Relaxed crystal structures

In2SiTe6 (C2/c), relaxed in r2SCAN+rVV10:
{"group": "C2/c", "cell": {"a": 14.443, "b": 13.698, "c": 7.858, "beta": 119.9}, "sites": [["In", "8f", 0.2024, 0.1084, 0.4513], ["Si", "4e", 0, 0.356, 0.25], ["Te", "8f", 0.0827, 0.0578, 0.6365], ["Te", "8f", 0.1176, 0.4469, 0.5633], ["Te", "8f", 0.1325, 0.2655, 0.1828]]}

GeSiTe3 (P21/c), relaxed in r2SCAN+rVV10:
{"group": "P2_1/c", "cell": {"a": 8.328, "b": 11.018, "c": 7.632, "beta": 110.35}, "sites": [["Ge", "4e", 0.8982, 0.0904, 0.1486], ["Si", "4e", 0.3003, 0.2034, 0.1659], ["Te", "4e", 0.4871, 0.1909, 0.9627], ["Te", "4e", 0.2237, 0.9942, 0.2451], ["Te", "4e", 0.0155, 0.3073, 0.0482]]}
